Relaxed surfaces of Te12Bi24Se12S4ThPb3 (Cm)

Miller indices refer to the conventional cell with roughly a = 14.9 Å, b = 8.6 Å, c = 27.5 Å, beta = 95.2°. A slab's termination, or an adsorbate's site, needn't be the most stable one. Unless it was free, the lattice is the bulk crystal's, which may come from another functional.

A (001) slab with H added as an adsorbate (24 Bi, 1 H, 3 Pb, 4 S, 12 Se, 12 Te and 1 Th atoms), relaxed in RPBE with the first 46 atoms held:
57
Lattice="8.6939 0 0 4.3319 7.5378 0 0 0 40.0737" pbc="T T F"
Te 0.005 0.003 6.472
Te 4.351 0.003 6.472
Te 2.17 3.771 6.472
Te 6.518 3.772 6.471
Bi 2.178 1.26 8.239
Bi 6.524 1.259 8.238
Bi 4.343 5.029 8.238
Bi 8.69 5.029 8.236
Se 4.35 2.518 10.177
Se 8.697 2.515 10.18
Se 6.514 6.287 10.18
Se 10.865 6.287 10.176
Bi 0.009 0.005 11.968
Bi 4.357 0.005 11.975
Bi 2.176 3.775 11.975
Bi 6.524 3.775 11.974
Te 2.182 1.263 13.758
Te 6.531 1.263 13.756
Te 4.349 5.033 13.756
Te 8.695 5.032 13.759
Bi 4.354 2.52 16.353
Bi 8.702 2.519 16.376
Bi 6.52 6.29 16.376
Bi 10.873 6.292 16.354
Bi 0.013 0.008 18.1
Bi 4.368 0.014 18.084
Bi 2.189 3.78 18.084
Bi 6.519 3.773 18.099
Te 2.208 1.278 20.691
Te 6.525 1.263 20.745
Te 4.347 5.028 20.745
Te 8.719 5.046 20.657
Bi 8.729 2.551 22.442
Bi 6.561 6.297 22.442
Bi 10.852 6.28 22.401
Bi 4.344 2.514 22.523
Se 6.55 3.79 24.249
Se 0.104 0.06 24.307
S 4.222 0.119 24.426
S 2.206 3.601 24.426
Th 2.199 1.272 25.999
Pb 6.558 1.28 26.041
Pb 4.378 5.048 26.041
Pb 8.714 5.043 26.039
S 8.896 2.439 27.59
S 6.547 6.498 27.59
Se 4.275 2.474 27.74
Se 10.87 6.29 27.802
Bi 0.01 0.006 29.679
Bi 10.856 3.801 29.726
Bi 8.705 7.518 29.726
Bi 6.508 3.766 30.915
Se 2.175 1.259 31.181
Se 6.551 0.889 31.332
Se 4.035 5.237 31.332
Se 8.976 5.194 31.383
H 6.474 3.746 32.729

A (001) slab with OH added as an adsorbate (24 Bi, 1 H, 1 O, 3 Pb, 4 S, 12 Se, 12 Te and 1 Th atoms), relaxed in RPBE with the first 46 atoms held:
58
Lattice="8.6939 0 0 4.3319 7.5378 0 0 0 40.0737" pbc="T T F"
Te 0.005 0.003 6.472
Te 4.351 0.003 6.472
Te 2.17 3.771 6.472
Te 6.518 3.772 6.471
Bi 2.178 1.26 8.239
Bi 6.524 1.259 8.238
Bi 4.343 5.029 8.238
Bi 8.69 5.029 8.236
Se 4.35 2.518 10.177
Se 8.697 2.515 10.18
Se 6.514 6.287 10.18
Se 10.865 6.287 10.176
Bi 0.009 0.005 11.968
Bi 4.357 0.005 11.975
Bi 2.176 3.775 11.975
Bi 6.524 3.775 11.974
Te 2.182 1.263 13.758
Te 6.531 1.263 13.756
Te 4.349 5.033 13.756
Te 8.695 5.032 13.759
Bi 4.354 2.52 16.353
Bi 8.702 2.519 16.376
Bi 6.52 6.29 16.376
Bi 10.873 6.292 16.354
Bi 0.013 0.008 18.1
Bi 4.368 0.014 18.084
Bi 2.189 3.78 18.084
Bi 6.519 3.773 18.099
Te 2.208 1.278 20.691
Te 6.525 1.263 20.745
Te 4.347 5.028 20.745
Te 8.719 5.046 20.657
Bi 8.729 2.551 22.442
Bi 6.561 6.297 22.442
Bi 10.852 6.28 22.401
Bi 4.344 2.514 22.523
Se 6.55 3.79 24.249
Se 0.104 0.06 24.307
S 4.222 0.119 24.426
S 2.206 3.601 24.426
Th 2.199 1.272 25.999
Pb 6.558 1.28 26.041
Pb 4.378 5.048 26.041
Pb 8.714 5.043 26.039
S 8.896 2.439 27.59
S 6.547 6.498 27.59
Se 4.278 2.48 27.747
Se 10.868 6.284 27.799
Bi 10.852 3.783 29.728
Bi 4.342 7.531 29.679
Bi 8.698 7.5 29.727
Bi 6.483 3.691 30.966
Se 2.171 1.248 31.185
Se 6.547 0.836 31.339
Se 4.044 5.228 31.319
Se 8.935 5.172 31.355
O 6.433 3.525 33.069
H 6.358 4.411 33.467

A (001) slab (24 Bi, 3 Pb, 4 S, 12 Se, 12 Te and 1 Th atoms), relaxed in RPBE with the first 46 atoms held:
56
Lattice="8.6939 0 0 4.3319 7.5378 0 0 0 40.0737" pbc="T T F"
Te 0.005 0.003 6.472
Te 4.351 0.003 6.472
Te 2.17 3.771 6.472
Te 6.518 3.772 6.471
Bi 2.178 1.26 8.239
Bi 6.524 1.259 8.238
Bi 4.343 5.029 8.238
Bi 8.69 5.029 8.236
Se 4.35 2.518 10.177
Se 8.697 2.515 10.18
Se 6.514 6.287 10.18
Se 10.865 6.287 10.176
Bi 0.009 0.005 11.968
Bi 4.357 0.005 11.975
Bi 2.176 3.775 11.975
Bi 6.524 3.775 11.974
Te 2.182 1.263 13.758
Te 6.531 1.263 13.756
Te 4.349 5.033 13.756
Te 8.695 5.032 13.759
Bi 4.354 2.52 16.353
Bi 8.702 2.519 16.376
Bi 6.52 6.29 16.376
Bi 10.873 6.292 16.354
Bi 0.013 0.008 18.1
Bi 4.368 0.014 18.084
Bi 2.189 3.78 18.084
Bi 6.519 3.773 18.099
Te 2.208 1.278 20.691
Te 6.525 1.263 20.745
Te 4.347 5.028 20.745
Te 8.719 5.046 20.657
Bi 8.729 2.551 22.442
Bi 6.561 6.297 22.442
Bi 10.852 6.28 22.401
Bi 4.344 2.514 22.523
Se 6.55 3.79 24.249
Se 0.104 0.06 24.307
S 4.222 0.119 24.426
S 2.206 3.601 24.426
Th 2.199 1.272 25.999
Pb 6.558 1.28 26.041
Pb 4.378 5.048 26.041
Pb 8.714 5.043 26.039
S 8.896 2.439 27.59
S 6.547 6.498 27.59
Se 4.267 2.469 27.765
Se 10.88 6.296 27.839
Bi 0.061 0.035 29.651
Bi 4.37 0.012 29.727
Bi 2.188 3.784 29.727
Bi 6.566 3.8 29.829
Se 6.578 1.293 31.135
Se 4.399 5.058 31.136
Se 2.19 1.268 31.178
Se 8.692 5.03 31.212
